Relaxed structures: Fm-3m NdTe(100) on Fd-3m Y2Ti2O7(100)

5 cells of NdTe(100) on 2 of Y2Ti2O7(100), with [031] along [001]; the film is strained by +0.6% and +0.6% in the plane and +0.1% along its normal. The learned potential PET-MAD placed the film on the substrate, for up to three pairs of terminations. DFT then relaxed up to 6 Å on each side of the interface, with the rest of the substrate held and the rest of the film rigid, and the same atoms of each slab alone.

The interface (20 Nd, 112 O, 20 Te, 32 Ti and 32 Y atoms), relaxed in r2SCAN+rVV10:
216
Lattice="7.1271 7.1271 0 -7.1271 7.1271 0 0 0 48" pbc="T T F"
O 1.437 1.555 6.882
O 1.432 5.567 6.886
O 1.437 8.682 6.882
O 1.432 12.694 6.886
Y 1.88 3.56 7.807
Ti -5.785 7.125 7.797
Ti 1.342 7.125 7.797
Y 1.88 10.687 7.807
O -0.185 7.128 8.928
O 6.942 7.128 8.928
O 0.252 3.563 9.137
O 0.252 10.69 9.137
O -4.879 5.834 9.214
O 2.248 5.834 9.214
O -4.878 8.421 9.212
O 2.249 8.422 9.212
O 3.549 3.562 9.627
O 3.548 10.689 9.627
Y 0.084 1.777 10.312
Y 0.085 5.354 10.31
Y 0.084 8.904 10.312
Y 0.085 12.482 10.31
Ti -3.755 5.287 10.486
Ti 3.372 5.287 10.486
Ti -3.757 8.96 10.488
Ti 3.37 8.96 10.488
O -3.525 7.127 11.26
O 3.602 7.127 11.26
O -2.004 2.097 11.446
O -2.003 5.031 11.445
O -2.004 9.224 11.446
O -2.003 12.158 11.445
O 2.043 2.11 11.682
O 2.044 5.018 11.682
O -7.09 7.126 11.677
O 0.037 7.126 11.677
O 2.043 9.237 11.682
O 2.044 12.145 11.682
O 0.023 3.562 12.204
O 0.023 10.69 12.204
Ti -1.702 3.565 12.792
Y -1.79 7.128 12.818
Y 5.338 7.128 12.818
Ti -1.702 10.692 12.792
Y -5.367 7.127 12.925
Y 1.76 7.127 12.925
Ti 1.798 3.564 13.033
Ti 1.798 10.691 13.033
O -3.564 3.564 13.697
O 3.564 3.564 13.697
O -1.461 2.103 14.151
O 1.461 2.103 14.151
O -1.461 5.024 14.151
O 1.461 5.024 14.151
O -3.564 7.127 14.151
O 3.564 7.127 14.151
O -1.461 9.23 14.151
O 1.461 9.23 14.151
O -1.461 12.152 14.151
O 1.461 12.152 14.151
O 0 0 14.605
O 0 7.127 14.605
Ti 0 1.782 15.411
Y -3.564 5.345 15.411
Ti 0 5.345 15.411
Y 3.564 5.345 15.411
Y -3.564 8.909 15.411
Ti 0 8.909 15.411
Y 3.564 8.909 15.411
Ti 0 12.472 15.411
O 0 3.564 16.217
O 0 10.691 16.217
O -1.461 1.461 16.671
O 1.461 1.461 16.671
O -3.564 3.564 16.671
O 3.564 3.564 16.671
O -5.666 5.666 16.671
O -1.461 5.666 16.671
O 1.461 5.666 16.671
O 5.666 5.666 16.671
O -1.461 8.588 16.671
O 1.461 8.588 16.671
O -3.564 7.127 17.125
O 3.564 7.127 17.125
Y -1.782 3.564 17.931
Y 1.782 3.564 17.931
Ti -5.345 7.127 17.931
Ti -1.782 7.127 17.931
Ti 1.782 7.127 17.931
Ti 5.345 7.127 17.931
Y -1.782 10.691 17.931
Y 1.782 10.691 17.931
O 0 0 18.737
O 0 7.127 18.737
O 0 3.564 19.191
O -5.024 5.666 19.191
O -2.103 5.666 19.191
O 2.103 5.666 19.191
O 5.024 5.666 19.191
O -5.024 8.588 19.191
O -2.103 8.588 19.191
O 2.103 8.588 19.191
O 5.024 8.588 19.191
O 0 10.691 19.191
O -3.564 3.564 19.645
O 3.564 3.564 19.645
Y 0 1.782 20.451
Ti -3.564 5.345 20.451
Y 0 5.345 20.451
Ti 3.564 5.345 20.451
Ti -3.564 8.909 20.451
Y 0 8.909 20.451
Ti 3.564 8.909 20.451
Y 0 12.472 20.451
O -3.564 7.127 21.257
O 3.564 7.127 21.257
O 0 0 21.711
O -2.103 2.103 21.711
O 2.103 2.103 21.711
O -5.024 5.024 21.711
O -2.103 5.024 21.711
O 2.103 5.024 21.711
O 5.024 5.024 21.711
O 0 7.127 21.711
O -2.103 9.23 21.711
O 2.103 9.23 21.711
O 0 3.564 22.164
O 0 10.691 22.164
Y -5.235 7.113 22.84
Y 5.193 7.135 22.764
Ti -1.853 3.571 22.872
Y -1.776 7.149 22.949
Ti -1.756 10.707 22.868
Ti 1.782 3.574 22.962
Y 1.774 7.143 23.049
Ti 1.889 10.683 22.954
O 3.588 3.603 23.726
O -3.513 3.513 23.877
O -3.544 7.149 24.139
O -1.338 12.363 24.061
O 3.601 7.123 24.178
O -1.413 1.846 24.284
O 1.469 2.071 24.342
O -1.554 5.062 24.311
O -1.522 9.255 24.304
O 1.548 12.261 24.269
O 1.544 5.074 24.41
O 1.637 9.137 24.458
O -0.01 7.141 24.576
Ti -0.034 8.973 25.348
Y -3.625 5.318 25.416
Ti -0.084 5.333 25.351
Y 3.704 5.277 25.436
Y -3.603 9.002 25.383
Ti -0.072 12.497 25.366
Ti -0.071 1.779 25.504
O -6.595 7.134 25.634
Y 3.717 8.916 25.562
O 0.165 10.807 26.148
O 0.055 3.53 26.214
O 5.583 5.616 26.54
O -3.195 3.661 26.731
O -3.163 10.603 26.721
O -3.286 7.229 26.786
O 3.48 7.058 26.896
O -0.779 5.833 26.994
O -0.66 8.485 26.955
O -1.369 1.473 27.082
Ti 5.083 6.996 27.84
Y -1.458 3.846 27.9
Ti -1.91 7.204 27.937
Y -1.323 10.716 27.853
O -0.872 12.798 28.819
O -2.411 5.679 28.962
O -1.991 8.74 29.029
O 4.464 7.396 29.511
Nd 6.481 6.56 30.795
Te -1.579 2.592 30.914
Te -4.816 7.877 30.942
Te 1.152 10.652 30.926
Te 0.066 6.444 31.003
Te 4.011 4.692 31.13
Nd -3.14 5.262 31.055
Nd 2.92 7.867 31.071
Nd -1.742 9.005 31.227
Nd 1.223 3.605 31.45
Nd -1.708 2.103 34.055
Nd -0.271 6.397 34.184
Nd -4.513 7.794 34.166
Nd 1.175 10.652 34.173
Te -0.26 13.507 34.206
Te -3.11 4.947 34.296
Nd 4.012 4.955 34.261
Te 2.589 7.805 34.29
Te 1.144 3.514 34.436
Te -1.678 9.246 34.388
Te -1.677 2.102 37.358
Te 4.025 4.953 37.358
Te -0.252 6.378 37.358
Te -4.528 7.804 37.358
Te 1.174 10.655 37.358
Nd 1.172 3.528 37.533
Nd -3.104 4.954 37.533
Nd 2.598 7.804 37.533
Nd -1.679 9.23 37.533
Nd -0.253 13.506 37.533
Nd -1.674 2.104 40.447
Nd 4.028 4.955 40.447
Nd -0.248 6.38 40.447
Nd -4.525 7.806 40.447
Nd 1.177 10.657 40.447
Te 1.177 3.528 40.888
Te -3.099 4.953 40.888
Te 2.602 7.804 40.888
Te -1.674 9.23 40.888
Te -0.248 13.506 40.888

The strained slab of Fm-3m NdTe(100) alone (20 Nd and 20 Te atoms), relaxed in r2SCAN+rVV10:
40
Lattice="7.1271 7.1271 0 -7.1271 7.1271 0 0 0 24" pbc="T T F"
Te -1.66 2.212 7
Te 4.042 5.063 7
Te -0.234 6.488 7
Te -4.51 7.914 7
Te 1.191 10.764 7
Nd 1.191 3.637 7.516
Nd -3.085 5.063 7.516
Nd 2.617 7.914 7.516
Nd -1.659 9.339 7.516
Nd -0.234 13.615 7.516
Nd -1.661 2.212 10.235
Nd 4.041 5.063 10.235
Nd -0.235 6.488 10.235
Nd -4.512 7.914 10.235
Nd 1.19 10.765 10.235
Te 1.19 3.638 10.562
Te -3.086 5.063 10.562
Te 2.616 7.914 10.562
Te -1.661 9.339 10.562
Te -0.235 13.615 10.562
Te -1.661 2.213 13.541
Te 4.041 5.064 13.541
Te -0.235 6.489 13.541
Te -4.511 7.915 13.541
Te 1.19 10.766 13.541
Nd 1.189 3.639 13.716
Nd -3.088 5.064 13.716
Nd 2.614 7.915 13.716
Nd -1.662 9.341 13.716
Nd -0.237 13.617 13.716
Nd -1.657 2.215 16.63
Nd 4.044 5.066 16.63
Nd -0.232 6.491 16.63
Nd -4.508 7.917 16.63
Nd 1.194 10.768 16.63
Te 1.194 3.639 17.071
Te -3.083 5.064 17.071
Te 2.619 7.915 17.071
Te -1.657 9.341 17.071
Te -0.232 13.617 17.071

The interface (20 Nd, 112 O, 20 Te, 32 Ti and 32 Y atoms), relaxed in r2SCAN+rVV10:
216
Lattice="7.1271 7.1271 0 -7.1271 7.1271 0 0 0 48" pbc="T T F"
O -5.202 5.839 7.001
O 1.925 5.839 7.001
Y 2.168 3.989 8.255
Ti -5.338 7.102 8.256
Ti 1.789 7.102 8.256
Y 2.168 11.116 8.255
O -4.358 8.684 8.74
O 2.769 8.684 8.74
O 0.155 0.417 8.866
O 0.155 7.544 8.866
O 0.303 3.689 9.164
O 0.303 10.816 9.164
O -2.287 6.044 9.303
O 4.84 6.044 9.303
O -5.119 5.826 9.533
O 2.008 5.826 9.533
O -3.543 3.689 9.893
O 3.584 3.689 9.893
Y -0.311 5.609 10.137
Y -0.31 12.736 10.137
Y -0.031 2.03 10.533
Ti -3.67 9.043 10.524
Ti 3.458 9.043 10.524
Y -0.031 9.157 10.533
Ti -3.401 5.542 10.575
Ti 3.726 5.542 10.575
O -3.565 7.278 11.439
O 3.562 7.278 11.439
O -2.057 2.2 11.513
O -2.057 9.327 11.513
O 2.003 2.161 11.561
O 2.003 9.288 11.561
O -0.015 0.076 11.689
O -0.015 7.203 11.689
O -1.995 5.122 11.76
O -1.995 12.249 11.76
O -4.893 5.06 11.909
O 2.234 5.06 11.909
O -0.009 3.546 12.325
O -0.009 10.673 12.325
Ti -1.747 3.6 13.036
Ti 1.793 3.687 13.011
Y -5.359 7.095 12.971
Y 1.768 7.095 12.971
Y -1.74 7.15 13.029
Y 5.387 7.15 13.029
Ti -1.747 10.727 13.036
Ti 1.793 10.814 13.011
O -3.564 3.564 13.815
O 3.564 3.564 13.815
O -1.461 2.103 14.269
O 1.461 2.103 14.269
O -1.461 5.024 14.269
O 1.461 5.024 14.269
O -3.564 7.127 14.269
O 3.564 7.127 14.269
O -1.461 9.23 14.269
O 1.461 9.23 14.269
O -1.461 12.152 14.269
O 1.461 12.152 14.269
O 0 0 14.723
O 0 7.127 14.723
Ti 0 1.782 15.529
Y -3.564 5.345 15.529
Ti 0 5.345 15.529
Y 3.564 5.345 15.529
Y -3.564 8.909 15.529
Ti 0 8.909 15.529
Y 3.564 8.909 15.529
Ti 0 12.472 15.529
O 0 3.564 16.335
O 0 10.691 16.335
O -1.461 1.461 16.788
O 1.461 1.461 16.788
O -3.564 3.564 16.788
O 3.564 3.564 16.788
O -5.666 5.666 16.788
O -1.461 5.666 16.788
O 1.461 5.666 16.788
O 5.666 5.666 16.788
O -1.461 8.588 16.788
O 1.461 8.588 16.788
O -3.564 7.127 17.242
O 3.564 7.127 17.242
Y -1.782 3.564 18.048
Y 1.782 3.564 18.048
Ti -5.345 7.127 18.048
Ti -1.782 7.127 18.048
Ti 1.782 7.127 18.048
Ti 5.345 7.127 18.048
Y -1.782 10.691 18.048
Y 1.782 10.691 18.048
O 0 0 18.855
O 0 7.127 18.855
O 0 3.564 19.308
O -5.024 5.666 19.308
O -2.103 5.666 19.308
O 2.103 5.666 19.308
O 5.024 5.666 19.308
O -5.024 8.588 19.308
O -2.103 8.588 19.308
O 2.103 8.588 19.308
O 5.024 8.588 19.308
O 0 10.691 19.308
O -3.564 3.564 19.762
O 3.564 3.564 19.762
Y 0 1.782 20.568
Ti -3.564 5.345 20.568
Y 0 5.345 20.568
Ti 3.564 5.345 20.568
Ti -3.564 8.909 20.568
Y 0 8.909 20.568
Ti 3.564 8.909 20.568
Y 0 12.472 20.568
O -3.564 7.127 21.374
O 3.564 7.127 21.374
O 0 0 21.828
O -2.103 2.103 21.828
O 2.103 2.103 21.828
O -5.024 5.024 21.828
O -2.103 5.024 21.828
O 2.103 5.024 21.828
O 5.024 5.024 21.828
O 0 7.127 21.828
O -2.103 9.23 21.828
O 2.103 9.23 21.828
O 0 3.564 22.282
O 0 10.691 22.282
Ti 1.79 3.53 23.046
Ti -1.742 3.398 23.121
Y -5.327 7.125 23.115
Y -1.815 7.131 23.059
Y 1.819 7.12 23.08
Ti -1.793 10.62 23.056
Ti 1.789 10.671 23.05
Y 5.363 7.236 23.167
O 3.551 10.667 23.79
O 3.558 3.592 23.854
O -1.339 2.089 24.293
O 1.543 2.072 24.264
O -1.501 9.219 24.279
O 1.48 9.176 24.34
O -1.518 4.948 24.428
O -3.536 7.07 24.433
O 3.563 7.182 24.405
O -1.556 12.182 24.439
O 1.567 5.075 24.531
O 1.524 12.102 24.512
O -0.086 7.032 24.624
O 0.054 14.176 24.702
Y -3.564 5.065 25.382
Ti -0.072 5.247 25.472
Ti 0.075 8.748 25.537
Ti -0.132 12.405 25.538
Y 3.6 5.27 25.587
Y -3.582 9.039 25.567
Ti 0.347 1.589 25.71
Y 3.193 8.739 25.954
O 0.158 3.514 26.226
O 0.002 10.608 26.201
O -5.377 8.224 26.639
O 1.229 8.16 26.733
O -3.245 3.521 26.816
O -1.676 8.446 26.752
O -1.15 1.317 26.897
O -3.149 10.749 26.907
O -0.952 5.65 27.128
O 3.694 6.875 27.196
O -0.913 12.843 27.174
Y -1.395 3.356 27.822
Y -1.311 10.53 27.93
Ti -1.427 7.22 28.077
Ti 5.202 7.211 28.089
O -3.036 6.904 28.748
O -0.452 8.404 29.068
O 4.854 8.829 29.064
Te -0.979 5.057 30.77
Nd -3.767 6.693 30.839
Te 0.502 0.923 30.862
Te 1.838 10.952 30.883
Te 3.168 6.519 30.951
Nd 0.411 8.078 31.085
Te -2.481 9.655 31.072
Nd 4.628 9.315 31.207
Nd -0.985 12.472 31.302
Nd 1.802 3.725 31.377
Nd 0.416 0.942 34.087
Nd -0.963 5.137 34.074
Nd 3.305 6.608 34.146
Te -3.825 6.625 34.205
Nd -2.432 9.546 34.219
Nd 1.847 10.888 34.161
Te 0.406 8.031 34.293
Te 1.856 3.775 34.402
Te 4.693 9.47 34.368
Te -0.974 12.346 34.359
Te 0.419 0.916 37.342
Te -1.006 5.192 37.342
Te 3.27 6.618 37.342
Te -2.432 9.469 37.342
Te 1.845 10.894 37.342
Nd 1.845 3.765 37.517
Nd -3.857 6.616 37.517
Nd 0.419 8.041 37.517
Nd 4.696 9.467 37.517
Nd -1.006 12.318 37.517
Nd 0.421 0.919 40.431
Nd -1.004 5.195 40.431
Nd 3.272 6.621 40.431
Nd -2.43 9.472 40.431
Nd 1.846 10.897 40.431
Te 1.845 3.77 40.872
Te -3.857 6.621 40.872
Te 0.419 8.046 40.872
Te 4.696 9.472 40.872
Te -1.006 12.322 40.872
